Relaxed structures from a DFT study of the I2 stacking fault on (0001) in a random wurtzite Al0.917Y0.083N alloy

They can include metastable forms and reference structures, such as a clean host or a free molecule. Learned potentials proposed many of the starting structures, and made any amorphous part.

The alloy (Al66N72Y6), relaxed in r2SCAN:
144
Lattice="9.5064 -5.4885 0 0 10.977 0 -1.5844 -0.9148 15.1798" pbc="T T T"
Al 7.926 -2.843 0.223
Al 1.647 2.703 0.227
Al 4.752 2.788 0.243
Al -0.008 0.008 0.27
Al 3.095 -0.021 0.281
Y 6.35 -0.022 0.34
Al 7.929 2.833 0.282
Al 0.099 5.525 0.262
Al 3.17 5.479 0.287
Al 6.306 5.48 0.313
Al 4.678 8.157 0.293
Al 1.577 8.258 0.307
N 7.715 -2.898 2.098
N 1.791 2.617 2.109
N 0.036 5.72 2.136
N 4.687 -2.796 2.229
N 0 0.015 2.192
N 3.183 -0.029 2.197
N 4.795 2.729 2.165
N 7.916 2.815 2.201
N 3.161 5.479 2.227
N 1.605 8.298 2.228
N 6.284 5.441 2.252
N 6.363 -0.016 2.613
Al 7.878 -4.64 2.799
Al 3.171 -1.816 2.834
Al 1.617 0.879 2.805
Al 3.221 3.625 2.79
Al 6.331 3.63 2.826
Y -0.011 3.651 2.806
Al 1.609 6.486 2.815
Al 0.01 9.183 2.825
Al 6.275 -1.98 2.86
Al 4.675 0.957 2.862
Al 8.023 1.045 2.865
Al 4.727 6.369 2.88
N 7.962 -4.622 4.7
N 6.35 -2.143 4.708
N 3.174 -1.792 4.747
N 1.526 0.945 4.714
N 4.498 1.072 4.706
N 8.199 1.075 4.713
N 6.341 3.599 4.733
N 3.118 3.665 4.695
N 1.611 6.436 4.718
N 0.037 9.198 4.738
N 4.731 6.344 4.862
N -0.021 3.681 5.007
Y 6.353 0.008 5.219
Al 0.015 0.008 5.343
Al 3.082 0.056 5.345
Al 3.084 5.44 5.302
Al 6.416 5.421 5.293
Al 1.591 8.249 5.325
Al 7.926 -2.856 5.411
Al 4.721 -2.747 5.356
Al 1.586 2.733 5.402
Al 4.688 2.806 5.354
Al 7.996 2.798 5.372
Al 0.072 5.546 5.441
N 3.144 0.082 7.242
N 2.897 5.333 7.165
N 6.607 5.332 7.153
N 1.586 8.226 7.231
N 7.909 -2.794 7.293
N 4.751 -2.468 7.256
N 0.058 -0.006 7.258
N 1.57 2.694 7.286
N 7.973 2.717 7.286
N 4.74 2.791 7.269
N -0.052 5.509 7.346
N 6.358 0.099 7.472
Y 4.757 6.336 7.715
Al 3.099 -1.717 7.821
Al 0.001 3.644 7.831
Al 6.395 3.607 7.848
Al 7.995 -4.62 7.881
Al 6.406 -1.747 7.875
Al 1.577 0.92 7.893
Al 4.723 0.957 7.895
Al 3.1 3.611 7.884
Al 1.534 6.402 7.871
Al 0.021 9.159 7.855
Al 7.941 0.952 7.983
N 2.924 -1.682 9.692
N 6.578 -1.732 9.716
N 0.062 3.645 9.746
N 7.918 -4.586 9.795
N 4.699 0.931 9.799
N 1.542 0.952 9.794
N 3.15 3.63 9.79
N 6.332 3.64 9.751
N 1.628 6.425 9.771
N -0.029 9.185 9.754
N 7.973 0.97 9.945
N 4.755 6.185 9.89
Al 6.321 0.02 10.315
Al 0.092 5.444 10.35
Y 4.738 -2.678 10.413
Al 8.011 -2.736 10.36
Al -0.001 0.013 10.392
Al 3.088 0.05 10.392
Al 1.593 2.738 10.397
Al 4.749 2.762 10.373
Al 7.92 2.848 10.37
Al 3.155 5.423 10.434
Al 6.361 5.435 10.434
Al 1.506 8.256 10.363
N 6.094 -0.171 12.204
N 7.901 3.049 12.233
N 0.242 5.326 12.218
N 7.966 -2.749 12.278
N 0.025 0.042 12.301
N 3.126 -0.044 12.31
N 1.643 2.693 12.31
N 4.772 2.77 12.28
N 3.194 5.465 12.339
N 6.335 5.551 12.342
N 1.529 8.203 12.283
N 4.712 -2.763 12.606
Al 4.689 0.927 12.846
Y 7.923 0.923 12.753
Al 7.944 -4.566 12.901
Al 6.368 -1.903 12.944
Al 1.6 0.897 12.903
Al 0.08 3.592 12.901
Al 3.182 3.65 12.92
Al 6.31 3.75 12.925
Al 1.631 6.366 12.912
Al -0.004 9.222 12.907
Al 3.078 -1.865 12.97
Al 4.734 6.374 12.973
N 2.941 -1.961 14.844
N 6.585 -1.95 14.83
N -1.544 0.889 14.83
N 1.629 0.88 14.811
N 4.769 1.121 14.75
N 0.055 3.632 14.837
N 3.153 3.682 14.847
N 1.529 6.365 14.845
N -0.049 9.151 14.833
N 6.323 3.722 14.853
N 4.706 6.362 14.874
N 7.914 0.96 14.968

The alloy (Al66N72Y6), relaxed in r2SCAN:
144
Lattice="9.5064 -5.4885 0 0 10.977 0 0 1.8295 15.1777" pbc="T T T"
Al 0.016 0.094 0.246
Al 4.697 2.704 0.246
Al 3.239 5.448 0.22
Al 1.68 8.301 0.243
Al 7.899 -2.744 0.31
Al 6.262 -0.076 0.276
Al 3.138 0.024 0.3
Al 1.584 2.751 0.278
Al 0.012 5.383 0.268
Al 6.333 5.528 0.272
Al 4.751 8.224 0.316
Y 7.894 2.742 0.399
N 9.309 -0.178 2.137
N 3.377 5.368 2.106
N 1.641 8.525 2.11
N 6.28 -0.048 2.219
N 3.182 0.074 2.22
N 4.787 2.712 2.174
N 1.593 2.757 2.195
N 6.382 5.464 2.186
N 4.75 8.223 2.248
N 0.009 11.051 2.175
N 7.879 -2.79 2.252
N 7.955 2.728 2.65
Al 9.475 -1.907 2.818
Al 4.758 0.929 2.823
Al 1.599 0.955 2.826
Al 3.209 3.625 2.795
Y 1.573 6.437 2.762
Al 4.808 6.369 2.801
Al 7.925 6.373 2.819
Al 3.206 9.246 2.819
Al 6.323 -1.864 2.883
Al 7.868 0.754 2.874
Al 6.26 3.699 2.882
Al 0.114 9.294 2.865
N 7.934 0.598 4.718
N 1.623 0.965 4.739
N 4.758 0.951 4.739
N 0.044 3.601 4.713
N 3.116 3.686 4.707
N 6.084 3.811 4.72
N 7.933 6.338 4.729
N 4.707 6.405 4.701
N 3.201 9.182 4.719
N 0.288 9.313 4.713
N 6.321 -1.891 4.867
N 1.566 6.43 4.974
Y 7.948 2.752 5.218
Al 8.007 -2.819 5.299
Al 3.175 0.016 5.326
Al 1.606 2.749 5.346
Al 4.666 2.797 5.348
Al 4.671 8.18 5.301
Al 6.305 -0.001 5.357
Al 0.013 5.377 5.399
Al 3.168 5.478 5.39
Al 6.277 5.548 5.358
Al 1.663 8.289 5.438
Al 0.079 11.031 5.38
N 8.195 -2.909 7.159
N 3.167 -0.009 7.229
N 4.724 2.825 7.241
N 4.478 8.071 7.165
N 9.497 -0.045 7.283
N 6.332 0.278 7.257
N 1.642 2.735 7.259
N 3.15 5.44 7.279
N 6.326 5.534 7.273
N 1.534 8.249 7.345
N 0.052 10.947 7.295
N 7.943 2.845 7.472
Y 6.34 -1.9 7.695
Al 4.677 1.026 7.817
Al 1.584 6.386 7.837
Al 1.606 0.926 7.863
Al 7.991 0.998 7.869
Al 0.074 3.618 7.876
Al 3.157 3.666 7.888
Al 6.306 3.697 7.892
Al 7.979 6.346 7.859
Al 4.684 6.35 7.887
Al 3.12 9.146 7.872
Al 0.021 9.181 7.987
N 8.155 1.016 9.71
N 4.498 1.062 9.681
N 9.496 -1.827 9.789
N 1.552 0.953 9.766
N 3.113 3.699 9.784
N 6.274 3.664 9.795
N 1.641 6.388 9.753
N 4.737 6.361 9.801
N 7.917 6.374 9.766
N 3.22 9.172 9.774
N 6.336 -2.061 9.862
N 0.055 9.195 9.951
Al 7.899 2.763 10.314
Al 1.688 8.188 10.348
Al 7.943 -2.791 10.415
Al 3.095 0.027 10.374
Y 6.311 0.054 10.381
Al 1.569 2.769 10.39
Al 4.649 2.79 10.379
Al 0.074 5.511 10.374
Al 3.172 5.478 10.398
Al 6.337 5.481 10.388
Al 4.748 8.158 10.432
Al 0.001 11.069 10.38
N 7.67 2.582 12.198
N 9.498 5.765 12.246
N 1.86 8.073 12.211
N 7.918 -2.663 12.312
N 3.127 -0.019 12.304
N 4.65 2.693 12.283
N 1.571 2.811 12.297
N 3.219 5.437 12.309
N 0.003 5.529 12.307
N 6.374 5.458 12.309
N 4.807 8.189 12.342
N 6.26 -0.033 12.56
Y 0.028 9.118 12.756
Al 9.499 -1.782 12.91
Al 1.584 1.01 12.889
Al 3.144 3.65 12.915
Al 6.22 3.585 12.853
Al 1.66 6.343 12.901
Al 4.789 6.363 12.9
Al 7.909 6.516 12.888
Al 3.255 9.114 12.906
Al 6.331 -1.847 12.981
Al 4.678 0.901 12.989
Al 7.863 0.868 12.958
N 9.502 -1.756 14.841
N 1.575 0.97 14.798
N 6.142 3.508 14.759
N 3.12 3.653 14.838
N 1.629 6.373 14.83
N 4.807 6.358 14.807
N 7.935 6.62 14.779
N 3.221 9.132 14.84
N 6.32 -1.818 14.902
N 4.667 0.882 14.899
N 7.897 0.905 14.857
N 0.218 9.026 14.989

The alloy (Al66N72Y6), relaxed in r2SCAN:
144
Lattice="9.5064 -5.4885 0 0 10.977 0 1.5844 -0.9148 15.1821" pbc="T T T"
Al 1.59 2.654 0.198
Al 4.821 2.697 0.222
Al 3.256 5.533 0.184
Al 7.855 -2.824 0.289
Al 4.742 -2.729 0.287
Al 3.165 0.021 0.296
Al 6.29 -0.029 0.264
Al 7.91 2.794 0.287
Al 6.33 5.465 0.316
Al 9.48 5.496 0.284
Al 1.627 8.333 0.287
Y 0.049 5.447 0.417
N 1.374 2.61 2.082
N 4.958 2.624 2.107
N 3.185 5.754 2.067
N 7.86 -2.795 2.229
N 4.762 -2.677 2.214
N 3.17 0.033 2.208
N 6.364 -0.025 2.188
N 7.946 2.746 2.203
N 6.318 5.474 2.247
N 9.455 5.457 2.233
N 1.613 8.328 2.208
N 9.537 -0.01 2.664
Al 3.19 -1.773 2.838
Al 6.337 -1.816 2.825
Al 1.54 0.864 2.795
Al 4.791 0.887 2.804
Al 6.379 3.629 2.813
Al 9.509 3.641 2.816
Y 3.157 3.682 2.78
Al 4.765 6.492 2.799
Al 9.441 -1.981 2.878
Al 7.844 0.967 2.877
Al 7.893 6.368 2.88
Al 1.693 6.558 2.87
N 9.518 -2.146 4.72
N 3.212 -1.771 4.747
N 6.34 -1.794 4.741
N 1.623 0.871 4.697
N 4.698 0.948 4.714
N 7.667 1.072 4.719
N 9.516 3.603 4.727
N 6.281 3.664 4.71
N 4.773 6.435 4.706
N 1.874 6.571 4.715
N 7.899 6.342 4.865
N 3.146 3.687 4.988
Y 9.53 0.012 5.217
Al 4.758 -2.73 5.326
Al 3.185 0.014 5.344
Al 6.25 0.056 5.346
Al 6.246 5.441 5.299
Al 9.59 5.422 5.294
Al 7.887 -2.746 5.358
Al 1.593 2.635 5.41
Al 4.749 2.735 5.403
Al 7.86 2.809 5.353
Al 3.243 5.546 5.447
Al 1.664 8.293 5.375
N 6.31 0.08 7.239
N 6.056 5.332 7.164
N 9.782 5.327 7.154
N 4.752 8.223 7.23
N 7.917 -2.471 7.261
N 3.223 -0.004 7.259
N 1.576 2.695 7.291
N 4.733 2.695 7.289
N 7.912 2.791 7.267
N 1.636 8.204 7.29
N 3.117 5.506 7.353
N 9.529 0.099 7.472
Y 7.924 6.326 7.696
Al 6.262 -1.717 7.818
Al 3.167 3.642 7.846
Al 3.19 -1.816 7.857
Al 9.577 -1.748 7.87
Al 1.657 0.871 7.887
Al 4.743 0.918 7.89
Al 7.892 0.954 7.891
Al 6.271 3.608 7.881
Al 9.564 3.603 7.853
Al 4.702 6.403 7.88
Al 1.604 6.44 7.989
N 6.085 -1.677 9.684
N 9.747 -1.736 9.709
N 3.139 -1.787 9.757
N 1.572 0.907 9.806
N 4.706 0.945 9.785
N 7.867 0.92 9.793
N 3.227 3.641 9.764
N 6.328 3.617 9.787
N 9.5 3.627 9.757
N 4.799 6.428 9.784
N 7.92 6.16 9.866
N 1.636 6.458 9.953
Al 9.489 0.009 10.31
Y 7.896 -2.7 10.365
Al 3.163 0.02 10.398
Al 6.252 0.049 10.388
Al 4.77 2.727 10.381
Al 7.922 2.738 10.384
Al 1.659 2.759 10.385
Al 3.261 5.444 10.359
Al 6.327 5.407 10.433
Al 9.521 5.423 10.431
Al 1.588 8.338 10.375
Al 4.677 8.269 10.373
N 9.264 -0.193 12.19
N 3.414 5.333 12.229
N 1.58 8.546 12.237
N 9.484 -5.448 12.337
N 6.282 -0.04 12.303
N 3.178 0.068 12.31
N 4.833 2.679 12.277
N 7.959 2.717 12.304
N 1.59 2.761 12.321
N 6.362 5.434 12.34
N 4.707 8.236 12.297
N 7.824 -2.816 12.533
Y 1.58 6.42 12.745
Al 9.425 -1.916 12.949
Al 3.173 -1.728 12.918
Al 1.567 0.925 12.9
Al 4.764 0.905 12.91
Al 7.866 0.857 12.864
Al 3.281 3.575 12.868
Al 6.37 3.616 12.912
Al 9.484 3.732 12.931
Al 4.816 6.393 12.884
Al 6.274 -1.841 12.977
Al 7.891 6.353 12.979
N 11.05 -4.586 14.815
N 9.346 -1.957 14.84
N 3.172 -1.753 14.848
N 4.793 0.89 14.838
N 7.97 0.876 14.789
N 3.399 3.528 14.766
N 6.39 3.623 14.842
N 4.756 6.451 14.795
N 6.28 -1.821 14.882
N 9.483 3.688 14.857
N 7.869 6.34 14.903
N 1.612 6.61 14.954

The alloy (Al66N72Y6), relaxed in r2SCAN:
144
Lattice="9.5064 -5.4885 0 0 10.977 0 0 -1.8295 15.1779" pbc="T T T"
Al 6.299 -1.898 0.223
Al 9.494 -1.87 0.214
Al 1.574 0.858 0.223
Al 4.647 0.947 0.247
Al 3.218 3.693 0.213
Al 7.937 -4.609 0.265
Al 3.167 -1.845 0.263
Y 7.872 0.899 0.27
Al 6.306 3.71 0.252
Al 1.684 6.405 0.274
Al 4.785 6.394 0.293
Al 0.056 9.174 0.29
N 9.313 -1.692 2.115
N 1.571 0.671 2.104
N 3.39 3.794 2.099
N 7.94 -4.609 2.18
N 3.178 -1.875 2.188
N 6.295 -1.807 2.183
N 4.7 0.937 2.157
N 9.499 3.604 2.219
N 6.397 3.664 2.207
N 1.647 6.4 2.183
N 4.821 6.43 2.229
N 7.882 0.907 2.479
Al 7.864 -2.768 2.736
Al 9.501 -5.564 2.793
Al 4.756 -2.734 2.809
Al 3.159 -0.065 2.783
Al 6.236 0.022 2.835
Y 1.601 2.747 2.807
Al 4.811 2.762 2.773
Al 3.243 5.538 2.798
Al 6.37 5.483 2.847
Al 0.043 5.558 2.822
Al 1.599 8.219 2.81
Al 7.932 2.738 2.887
N 7.936 -2.964 4.631
N 4.747 -2.71 4.736
N 0.031 -0.029 4.708
N 3.106 0.027 4.706
N 6.079 0.128 4.702
N 4.705 2.751 4.69
N 3.197 5.509 4.713
N 0.26 5.611 4.696
N 1.619 8.271 4.737
N 7.932 2.716 4.788
N 6.337 5.45 4.862
N 1.569 2.767 5.02
Al 6.325 -3.627 5.329
Al 1.592 -0.908 5.349
Al 4.655 -0.865 5.35
Y 7.925 -0.869 5.318
Al 4.678 4.527 5.31
Al 8.012 4.522 5.334
Al 3.177 7.325 5.33
Al 9.493 -3.736 5.391
Al 3.168 1.816 5.407
Al 6.27 1.882 5.352
Al 1.655 4.625 5.445
Al 0.078 7.353 5.374
N 6.347 -3.356 7.243
N 4.723 -0.828 7.249
N 4.483 4.414 7.17
N 8.192 4.422 7.186
N 3.173 7.307 7.232
N 9.476 -3.694 7.289
N 1.636 -0.921 7.262
N 3.151 1.779 7.292
N 6.322 1.864 7.275
N 0.052 7.279 7.295
N 1.531 4.596 7.357
N 7.941 -0.809 7.523
Y 6.339 5.438 7.69
Al 4.68 -2.626 7.813
Al 1.581 2.729 7.831
Al 7.99 -2.657 7.91
Al 0.072 -0.035 7.89
Al 3.153 0.007 7.898
Al 6.293 0.043 7.925
Al 4.684 2.692 7.89
Al 7.976 2.687 7.851
Al 3.121 5.486 7.874
Al 1.607 8.243 7.858
Al 0.028 5.526 8.018
N 4.498 -2.592 9.681
N 9.499 -5.495 9.804
N 8.146 -2.645 9.758
N 3.113 0.039 9.796
N 6.275 0.006 9.826
N 1.638 2.726 9.752
N 4.731 2.702 9.798
N 7.917 2.708 9.756
N 3.222 5.513 9.773
N 1.557 8.268 9.758
N 6.346 5.239 9.858
N 0.052 5.532 9.977
Y 6.292 -3.63 10.376
Al 1.575 -0.9 10.401
Al 4.649 -0.867 10.395
Al 7.891 -0.896 10.365
Al 0.082 1.837 10.385
Al 3.17 1.82 10.405
Al 6.333 1.839 10.388
Al 1.695 4.522 10.356
Al 4.748 4.497 10.428
Al 7.947 4.507 10.43
Al 3.096 7.344 10.373
Al 0.002 7.42 10.372
N 1.872 4.41 12.22
N 0 7.622 12.225
N 7.665 -1.065 12.285
N 1.591 -0.869 12.31
N 4.66 -0.95 12.3
N 0.024 1.831 12.304
N 3.219 1.785 12.323
N 6.36 1.84 12.292
N 4.804 4.541 12.326
N 7.923 4.613 12.345
N 3.142 7.298 12.301
N 6.249 -3.721 12.542
Y 0.053 5.501 12.726
Al 7.874 -2.849 12.915
Al 0.006 0.002 12.922
Al 3.144 0.001 12.927
Al 6.201 0.004 12.865
Al 1.655 2.686 12.913
Al 4.776 2.737 12.91
Al 7.913 2.804 12.924
Al 3.265 5.456 12.916
Al 1.601 8.303 12.9
Al 4.696 -2.746 12.977
Al 6.336 5.44 12.979
N 6.08 0.136 14.747
N 7.907 -2.992 14.754
N 0.014 -0.043 14.845
N 3.093 0.023 14.841
N 1.591 2.737 14.835
N 7.94 2.712 14.839
N 4.765 2.793 14.808
N 3.247 5.487 14.836
N 1.615 8.224 14.797
N 4.723 -2.722 14.873
N 6.347 5.417 14.883
N 0.217 5.578 14.915

The alloy (Al66N72Y6), relaxed in r2SCAN:
144
Lattice="9.5064 -5.4885 0 0 10.977 0 1.5844 0.9148 15.176" pbc="T T T"
Al 6.346 -1.897 0.246
Al 3.163 3.6 0.209
Al 6.266 3.717 0.225
Al 1.618 6.44 0.243
Al 4.8 6.427 0.238
Al 3.178 9.151 0.25
Al 1.588 0.893 0.269
Al 4.673 0.922 0.262
Y 7.882 0.934 0.27
Al 0.04 3.579 0.26
Al 7.948 6.398 0.281
Al 0.035 9.215 0.274
N 3.168 3.405 2.089
N 6.296 3.685 2.143
N 1.389 6.499 2.147
N 4.958 6.54 2.121
N 9.527 -1.876 2.185
N 6.396 -1.79 2.213
N 1.585 0.846 2.194
N 4.779 0.87 2.194
N 9.472 3.689 2.208
N 7.976 6.415 2.217
N 3.192 9.151 2.155
N 7.903 0.948 2.487
Al 7.941 -2.75 2.841
Al 9.474 -0.062 2.827
Al 3.182 -0.018 2.803
Al 1.592 2.653 2.779
Al 4.76 2.683 2.775
Al 7.857 2.821 2.835
Y 3.19 5.469 2.828
Al 6.392 5.515 2.777
Al 9.517 5.474 2.821
Al 1.585 8.299 2.756
Al 4.802 8.294 2.78
Al 6.329 -0.001 2.891
N 1.79 8.349 4.648
N 9.54 -0.273 4.698
N 3.199 0.026 4.731
N 1.63 2.698 4.696
N 4.702 2.773 4.702
N 7.692 2.922 4.703
N 9.515 5.449 4.735
N 6.283 5.504 4.692
N 4.755 8.26 4.703
N 6.316 0.021 4.799
N 7.908 -2.791 4.86
N 3.151 5.506 5.037
Al 9.597 -3.721 5.309
Al 3.188 1.825 5.342
Y 9.487 1.838 5.322
Al 6.26 1.897 5.345
Al 6.242 7.278 5.306
Al 4.745 -0.913 5.351
Al 7.906 -0.905 5.358
Al 1.589 4.468 5.416
Al 4.758 4.563 5.412
Al 7.859 4.654 5.357
Al 3.207 7.374 5.426
Al 1.645 10.089 5.351
N 9.783 -3.819 7.165
N 4.747 -0.93 7.245
N 6.319 1.92 7.246
N 6.057 7.161 7.168
N 7.931 -0.631 7.268
N 3.228 1.818 7.257
N 1.564 4.526 7.306
N 4.74 4.522 7.295
N 7.908 4.623 7.278
N 3.104 7.344 7.346
N 1.631 10.019 7.279
N 9.522 1.929 7.524
Y 7.925 -2.816 7.696
Al 6.263 0.115 7.81
Al 9.565 5.431 7.85
Al 3.168 5.473 7.827
Al 3.185 0.005 7.855
Al 9.579 0.077 7.913
Al 1.661 2.699 7.887
Al 4.743 2.749 7.894
Al 7.882 2.796 7.926
Al 6.266 5.441 7.893
Al 4.696 8.23 7.876
Al 1.606 8.271 8.016
N 6.081 0.152 9.678
N 3.225 5.472 9.75
N 3.14 0.034 9.753
N 9.737 0.1 9.758
N 1.578 2.734 9.798
N 4.699 2.782 9.791
N 7.862 2.757 9.827
N 6.314 5.45 9.802
N 9.501 5.455 9.754
N 4.805 8.257 9.778
N 7.929 -2.992 9.867
N 1.635 8.282 9.979
Al 9.535 -3.723 10.43
Al 4.679 -0.885 10.376
Y 7.882 -0.879 10.374
Al 3.16 1.842 10.394
Al 9.473 1.845 10.363
Al 6.237 1.875 10.388
Al 1.67 4.58 10.384
Al 4.753 4.563 10.405
Al 7.915 4.589 10.393
Al 6.331 7.243 10.437
Al 3.282 7.263 10.356
Al 1.586 10.174 10.374
N 3.458 7.151 12.219
N 1.583 10.384 12.229
N 9.515 -3.616 12.335
N 4.728 -0.928 12.312
N 9.249 1.673 12.288
N 6.255 1.786 12.285
N 3.178 1.873 12.294
N 4.797 4.519 12.322
N 1.615 4.573 12.304
N 7.936 4.591 12.302
N 6.388 7.288 12.341
N 7.858 -0.967 12.544
Y 1.632 8.255 12.686
Al 9.481 -0.105 12.943
Al 3.184 0.084 12.916
Al 1.6 2.742 12.919
Al 4.737 2.723 12.908
Al 7.785 2.745 12.86
Al 3.238 5.43 12.915
Al 6.338 5.479 12.922
Al 9.492 5.562 12.927
Al 4.84 8.205 12.917
Al 7.936 -2.783 12.962
Al 6.3 -0.003 12.978
N 7.661 2.879 14.738
N 9.547 -0.239 14.805
N 3.2 0.026 14.828
N 1.614 2.691 14.835
N 4.7 2.709 14.803
N 3.174 5.491 14.84
N 6.285 5.53 14.834
N 9.496 5.487 14.844
N 4.805 8.24 14.84
N 7.959 -2.798 14.852
N 6.343 0.008 14.874
N 1.772 8.383 14.851

The alloy (Al66N72Y6), relaxed in r2SCAN:
144
Lattice="9.5064 -5.4885 0 0 10.977 0 -1.5844 0.9148 15.1613" pbc="T T T"
Al 6.323 -1.927 0.235
Y 7.829 0.94 0.2
Al 0.031 3.529 0.222
Al 3.141 3.674 0.248
Al 3.201 -1.815 0.291
Al 1.581 0.9 0.28
Al 4.645 0.954 0.279
Al 6.265 3.716 0.251
Al 1.724 6.448 0.255
Al 4.772 6.403 0.302
Al 7.938 6.351 0.277
Al 0.07 9.203 0.281
N 0.004 3.413 2.105
N 1.828 6.534 2.137
N 6.337 -1.878 2.174
N 3.227 -1.797 2.227
N 1.604 0.878 2.203
N 4.706 0.933 2.208
N 3.131 3.68 2.154
N 6.309 3.685 2.184
N 7.929 6.337 2.198
N 4.805 6.408 2.235
N 0.043 9.185 2.186
N 7.681 1.053 2.401
Al 7.92 -2.826 2.769
Al 6.242 -0.068 2.817
Al 0.02 0.008 2.826
Al 3.168 0.009 2.824
Al 1.596 2.687 2.786
Al 4.7 2.782 2.762
Al 7.938 2.863 2.818
Al 3.237 5.494 2.798
Al 6.353 5.471 2.814
Al 1.644 8.292 2.791
Y 0.036 5.483 2.852
Al 4.767 8.218 2.855
N 4.557 2.872 4.648
N 7.96 -2.782 4.691
N 6.314 -0.282 4.69
N 3.161 0.031 4.748
N 0.038 0.052 4.747
N 1.542 2.78 4.71
N 8.158 2.915 4.695
N 6.351 5.444 4.731
N 3.121 5.48 4.708
N 1.598 8.257 4.711
N 4.733 8.175 4.868
N -0.025 5.513 5.053
Al 1.586 -0.902 5.335
Al 0.02 1.844 5.347
Y 6.368 1.831 5.305
Al 3.106 1.89 5.328
Al 4.704 4.618 5.338
Al 3.077 7.262 5.311
Al 6.423 7.253 5.306
Al 7.897 -1.014 5.404
Al 4.712 -0.911 5.363
Al 1.585 4.561 5.423
Al 7.993 4.632 5.378
Al 0.049 7.391 5.44
N 3.154 1.92 7.233
N 2.888 7.156 7.171
N 6.614 7.153 7.162
N 1.584 10.053 7.234
N 7.886 -0.958 7.3
N 4.75 -0.634 7.273
N 0.057 1.826 7.26
N 1.566 4.522 7.3
N 7.971 4.539 7.298
N 4.744 4.606 7.266
N -0.063 7.348 7.355
N 6.357 1.925 7.515
Y 4.756 8.159 7.687
Al 3.093 0.118 7.813
Al -0.008 5.475 7.823
Al 7.993 -2.787 7.885
Al 0.02 0.011 7.855
Al 6.398 0.079 7.916
Al 1.577 2.749 7.89
Al 4.72 2.785 7.923
Al 3.1 5.433 7.884
Al 6.394 5.428 7.852
Al 1.532 8.233 7.874
Al 7.941 2.784 8.019
N 2.912 0.156 9.678
N 0.05 5.473 9.748
N 7.913 -2.755 9.798
N -0.028 0.035 9.753
N 6.556 0.101 9.767
N 4.696 2.75 9.83
N 1.532 2.784 9.785
N 3.146 5.444 9.79
N 6.332 5.451 9.756
N 1.638 8.26 9.774
N 4.76 7.982 9.855
N 7.97 2.79 9.985
Y 4.703 -0.889 10.38
Al 8.002 -0.909 10.381
Al -0.005 1.843 10.389
Al 6.307 1.846 10.382
Al 3.063 1.877 10.389
Al 1.583 4.564 10.397
Al 4.744 4.587 10.386
Al 7.927 4.68 10.377
Al 3.163 7.237 10.423
Al 6.361 7.249 10.423
Al 0.111 7.267 10.353
Al 1.511 10.095 10.371
N 7.932 4.886 12.236
N 0.297 7.159 12.216
N 6.335 -3.628 12.328
N 7.948 -0.922 12.301
N 6.087 1.681 12.322
N 3.075 1.792 12.287
N 0.017 1.875 12.289
N 1.627 4.527 12.314
N 4.763 4.593 12.289
N 3.222 7.28 12.32
N 1.567 10.056 12.298
N 4.681 -0.979 12.557
Y 7.992 2.765 12.724
Al 4.6 2.759 12.846
Al 7.932 -2.766 12.896
Al 6.309 -0.119 12.942
Al 0.03 0.087 12.912
Al 1.562 2.744 12.922
Al 0.066 5.434 12.905
Al 3.169 5.481 12.921
Al 6.323 5.547 12.917
Al 1.694 8.217 12.898
Al 3.126 0.005 12.981
Al 4.756 8.174 12.972
N 4.45 2.903 14.715
N 7.936 -2.843 14.793
N 6.362 -0.262 14.806
N 0.059 0.027 14.825
N 1.508 2.765 14.832
N 6.337 5.442 14.829
N -0.014 5.503 14.82
N 3.119 5.533 14.833
N 1.689 8.276 14.803
N 3.174 0.036 14.878
N 4.767 8.137 14.871
N -1.363 8.338 14.92
